Relaxed surfaces of Sn2O3 (P21/c)

Miller indices refer to the conventional cell with roughly a = 11.7 Å, b = 4.8 Å, c = 5.8 Å, beta = 106.3°. A slab's termination, or an adsorbate's site, needn't be the most stable one. Unless it was free, the lattice is the bulk crystal's, which may come from another functional.

A (100) slab (12 O and 8 Sn atoms), relaxed in r2SCAN:
20
Lattice="4.8401 0 0 0 5.7592 0 0 0 22.2263" pbc="T T F"
Sn 2.42 2.638 7.141
Sn 0 5.517 7.141
O 0.865 1.516 7.929
O 1.555 4.396 7.929
O 3.374 2.868 8.993
O 3.886 5.748 8.993
Sn 4.829 1.637 9.801
Sn 2.431 4.517 9.801
O 1.485 0.433 10.584
O 0.935 3.312 10.584
O 3.905 1.779 11.643
O 3.355 4.658 11.643
Sn 2.409 0.574 12.425
Sn 0.011 3.454 12.425
O 1.466 2.223 13.233
O 0.954 5.102 13.233
O 3.286 0.695 14.297
O 3.975 3.574 14.297
Sn 2.42 2.453 15.086
Sn 0 5.333 15.086
